Relaxed structures: R-3c AlF3(01-12) on P41212 SiO2(001)

1 cell of AlF3(01-12) on 1 of SiO2(001), with [2-1-10] along [100]; the film is strained by +3.3% and −0.9% in the plane and +0.4% along its normal. The learned potential PET-MAD placed the film on the substrate, for up to three pairs of terminations. DFT then relaxed up to 6 Å on each side of the interface, with the rest of the substrate held and the rest of the film rigid, and the same atoms of each slab alone.

The strained slab of R-3c AlF3(01-12) alone (12 Al and 36 F atoms), relaxed in r2SCAN+rVV10:
48
Lattice="4.9536 0 0 0 4.9536 0 0 0 34.56" pbc="T T F"
F 2.705 2.317 6.787
F 0.794 1.317 8.241
F 1.152 3.836 8.209
Al 2.284 2.396 8.394
Al 4.793 4.886 8.728
F 3.349 0.941 8.833
F 3.714 3.502 8.8
F 1.914 2.469 10.253
F 0.313 4.932 10.392
F 3.771 1.506 11.749
F 3.346 3.987 11.755
Al 2.314 2.537 12.024
Al 4.791 0.062 12.107
F 1.293 1.096 12.38
F 0.866 3.562 12.385
F 4.326 0.15 13.81
F 2.747 2.601 13.81
F 0.849 1.688 15.242
F 1.295 4.168 15.229
Al 4.78 0.232 15.546
Al 2.309 2.71 15.551
F 3.312 1.245 15.879
F 3.781 3.717 15.86
F 0.271 0.32 17.283
F 1.849 2.823 17.283
F 3.772 1.887 18.702
F 3.326 4.361 18.714
Al 4.786 0.429 19.023
Al 2.304 2.905 19.018
F 1.304 1.436 19.332
F 0.835 3.918 19.351
F 4.326 0.542 20.755
F 2.747 2.993 20.755
F 0.849 2.08 22.186
F 1.295 4.56 22.174
Al 4.79 0.625 22.538
Al 2.313 3.1 22.459
F 3.326 1.65 22.824
F 3.766 4.118 22.811
F 1.83 3.19 24.17
F 0.234 0.688 24.314
F 3.759 2.222 25.731
Al 2.311 3.229 25.832
F 3.39 4.614 25.789
Al 4.823 0.767 26.185
F 1.365 1.839 26.33
F 0.997 4.275 26.367
F 4.402 0.864 27.795

The interface (12 Al, 36 F, 22 O and 11 Si atoms), relaxed in r2SCAN+rVV10:
81
Lattice="4.9536 0 0 0 4.9536 0 0 0 53.76" pbc="T T F"
O 3.043 1.301 6.914
Si 1.907 0.943 7.84
O 1.261 4.457 8.14
O 1.221 1.936 8.912
Si 1.504 3.454 9.387
O 3.039 3.633 9.859
O 0.56 3.786 10.647
Si 3.986 3.989 11.115
O 3.769 0.571 11.558
O 3.651 3.046 12.379
Si 3.441 1.513 12.829
O 1.908 1.302 13.279
O 4.385 1.174 14.093
Si 0.964 0.964 14.543
O 1.174 4.385 14.993
O 1.302 1.908 15.807
Si 1.513 3.441 16.257
O 3.046 3.651 16.707
O 0.569 3.779 17.521
Si 3.989 3.989 17.971
O 3.779 0.569 18.42
O 3.651 3.046 19.234
Si 3.441 1.513 19.684
O 1.92 1.172 20.108
O 4.402 1.296 20.965
Si 0.969 0.973 21.397
O 0.935 4.403 21.928
O 1.533 1.94 22.563
Si 1.27 3.417 23.157
O 2.568 4.06 23.882
O 0.062 3.224 24.206
Si 3.642 3.534 24.961
O 3.018 2.471 25.918
F 4.131 4.828 25.898
F 1.262 0.948 27.242
F 0.917 3.44 27.283
Al 2.394 2.358 27.58
Al 4.84 4.839 27.72
F 3.8 1.283 28.032
F 3.416 3.8 28.083
F 1.912 2.262 29.348
F 0.41 4.759 29.408
F 3.415 0.751 30.79
F 3.835 3.229 30.803
Al 2.381 2.195 31.096
Al 4.864 4.675 31.132
F 0.933 1.17 31.441
F 1.36 3.64 31.44
F 2.825 2.106 32.855
F 4.403 4.609 32.855
F 1.348 0.568 34.286
F 0.901 3.042 34.274
Al 2.37 2.025 34.59
Al 4.841 4.5 34.596
F 3.838 1.011 34.923
F 3.37 3.493 34.904
F 1.926 1.937 36.327
F 0.348 4.387 36.327
F 3.378 0.369 37.746
F 3.825 2.849 37.758
Al 2.365 1.827 38.068
Al 4.847 4.305 38.063
F 0.893 0.82 38.377
F 1.361 3.292 38.396
F 2.825 1.714 39.8
F 4.403 4.217 39.8
F 1.348 0.176 41.231
F 0.901 2.65 41.218
Al 4.838 4.11 41.503
Al 2.36 1.632 41.583
F 3.825 0.607 41.868
F 3.385 3.092 41.856
F 0.366 4.02 43.215
F 1.963 1.569 43.358
F 3.392 0.035 44.776
F 3.76 2.596 44.833
Al 4.839 3.981 44.876
Al 2.327 1.489 45.23
F 0.832 0.417 45.374
F 1.2 2.935 45.412
F 2.748 1.392 46.84
